Relaxed crystal structures

LaMnGe2 (Cmcm), relaxed in r2SCAN:
{"group": "Cmcm", "cell": {"a": 4.288, "b": 18.602, "c": 4.265}, "sites": [["La", "4c", 0, 0.0994, 0.25], ["Mn", "4c", 0, 0.751, 0.25], ["Ge", "4c", 0, 0.3246, 0.25], ["Ge", "4c", 0, 0.4647, 0.25]]}

GdCuSi2 (Cmcm), relaxed in r2SCAN:
{"group": "Cmcm", "cell": {"a": 4.045, "b": 16.658, "c": 4.044}, "sites": [["Gd", "4c", 0, 0.1025, 0.25], ["Cu", "4c", 0, 0.7508, 0.25], ["Si", "4c", 0, 0.3247, 0.25], ["Si", "4c", 0, 0.4648, 0.25]]}
